Relaxed structures: Amm2 BaTiO3(100) on I4/mmm SnF4(001)

1 cell of BaTiO3(100) on 1 of SnF4(001), with [01-1] along [100]; the film is strained by +1.4% and +1.1% in the plane and −0.6% along its normal. The learned potential PET-MAD placed the film on the substrate, for up to three pairs of terminations. DFT then relaxed up to 6 Å on each side of the interface, with the rest of the substrate held and the rest of the film rigid, and the same atoms of each slab alone.

The interface (5 Ba, 20 F, 15 O, 5 Sn and 5 Ti atoms), relaxed in r2SCAN+rVV10:
50
Lattice="4.0647 0 0 0 4.0647 0 0 0 53.76" pbc="T T F"
F 4.053 0 7.087
F 4.063 2.03 8.95
F 2.028 4.061 8.95
Sn 4.061 4.061 8.964
F 4.061 0.003 10.855
F 2.03 2.034 10.988
F 2.032 0 12.879
F 0 2.032 12.879
Sn 2.032 2.032 12.879
F 0 0 14.782
F 2.032 2.032 14.779
Sn 0 0 16.682
F 2.032 0 16.682
F 0 2.032 16.682
F 0 0 18.582
F 2.032 2.032 18.585
F 2.032 0 20.485
F 0 2.032 20.485
Sn 2.032 2.032 20.485
F 0.004 0.003 22.368
F 2.034 2.033 22.392
Sn 0.009 0.007 24.263
F 2.042 0.005 24.388
F 0.007 2.039 24.389
F 0.01 0.005 26.187
Ba 4.041 4.009 28.946
O 2.088 1.9 28.98
Ti 1.971 2.014 30.815
O 0.071 1.925 30.871
O 2.058 3.914 30.87
O 2.091 1.896 32.896
Ba 4.05 4 32.854
O 0.096 1.895 34.828
Ti 1.955 2.043 34.826
O 2.048 3.881 34.828
O 2.091 1.896 36.802
Ba 4.046 4.006 36.802
O 0.096 1.895 38.776
Ti 1.955 2.043 38.775
O 2.048 3.881 38.776
O 2.091 1.896 40.751
Ba 4.046 4.006 40.75
O 0.11 1.91 42.715
Ti 1.941 2.043 42.698
O 2.075 3.878 42.714
O 2.094 1.892 44.685
Ba 4.053 3.998 44.778
Ti 1.952 2.035 46.551
O 0.162 1.877 46.668
O 2.11 3.829 46.668

The strained slab of Amm2 BaTiO3(100) alone (5 Ba, 15 O and 5 Ti atoms), relaxed in r2SCAN+rVV10:
25
Lattice="4.0647 0 0 0 4.0647 0 0 0 30.72" pbc="T T F"
O 2.096 1.89 6.506
Ba 4.039 4.007 6.568
O 0.076 1.924 8.404
Ti 1.969 2.012 8.387
O 2.059 3.91 8.404
O 2.093 1.894 10.407
Ba 4.049 4.001 10.426
O 0.098 1.893 12.369
Ti 1.957 2.041 12.367
O 2.05 3.879 12.369
O 2.093 1.893 14.344
Ba 4.048 4.004 14.343
O 0.098 1.893 16.318
Ti 1.957 2.041 16.316
O 2.05 3.879 16.317
O 2.093 1.893 18.292
Ba 4.048 4.004 18.292
Ti 1.943 2.041 20.239
O 0.112 1.908 20.256
O 2.077 3.876 20.256
O 2.096 1.89 22.227
Ba 4.055 3.996 22.32
Ti 1.954 2.033 24.093
O 0.163 1.875 24.21
O 2.112 3.827 24.21

The interface (5 Ba, 20 F, 15 O, 5 Sn and 5 Ti atoms), relaxed in r2SCAN+rVV10:
50
Lattice="4.0647 0 0 0 4.0647 0 0 0 53.76" pbc="T T F"
F 4.053 0 7.457
F 4.063 2.03 9.319
F 2.028 4.061 9.32
Sn 4.061 4.061 9.334
F 4.061 0.003 11.225
F 2.03 2.034 11.358
F 2.032 0 13.249
F 0 2.032 13.249
Sn 2.032 2.032 13.249
F 2.032 2.032 15.149
F 0 0 15.152
Sn 0 0 17.052
F 2.032 0 17.052
F 0 2.032 17.052
F 0 0 18.952
F 2.032 2.032 18.955
F 2.032 0 20.855
F 0 2.032 20.855
Sn 2.032 2.032 20.855
F 4.063 0.003 22.749
F 2.032 2.034 22.758
Sn 4.062 0.006 24.64
F 2.03 0.005 24.736
F 4.062 2.039 24.736
F 0.004 0.001 26.546
O 2.002 0.126 28.631
O 3.948 2.072 28.631
Ti 3.801 0.272 28.697
Ba 1.843 2.231 30.517
O 3.955 0.119 30.581
O 1.959 0.147 32.553
Ti 3.802 0.271 32.563
O 3.926 2.114 32.553
O 3.948 0.126 34.516
Ba 1.839 2.236 34.516
O 1.954 0.126 36.49
Ti 3.813 0.274 36.489
O 3.905 2.112 36.49
O 3.948 0.126 38.465
Ba 1.839 2.236 38.464
O 1.954 0.126 40.439
Ti 3.813 0.274 40.437
O 3.905 2.112 40.439
O 3.949 0.124 42.394
Ba 1.838 2.237 42.384
O 1.931 0.153 44.406
Ti 3.824 0.247 44.42
O 3.915 2.14 44.407
Ba 1.831 2.246 46.239
O 3.951 0.118 46.298

The strained slab of Amm2 BaTiO3(100) alone (5 Ba, 15 O and 5 Ti atoms), relaxed in r2SCAN+rVV10:
25
Lattice="4.0647 0 0 0 4.0647 0 0 0 30.72" pbc="T T F"
O 2.026 0.097 6.521
O 3.98 2.051 6.521
Ti 3.821 0.256 6.631
Ba 1.86 2.217 8.399
O 3.964 0.113 8.49
O 1.971 0.137 10.464
Ti 3.811 0.265 10.479
O 3.938 2.105 10.464
O 3.958 0.118 12.428
Ba 1.849 2.229 12.427
O 1.964 0.118 14.402
Ti 3.823 0.266 14.4
O 3.915 2.104 14.402
O 3.958 0.118 16.376
Ba 1.849 2.229 16.376
Ti 3.823 0.266 18.349
O 1.964 0.118 18.35
O 3.915 2.104 18.35
O 3.959 0.117 20.305
Ba 1.848 2.229 20.296
O 1.941 0.146 22.318
Ti 3.835 0.24 22.331
O 3.925 2.132 22.318
O 3.961 0.11 24.209
Ba 1.841 2.238 24.15
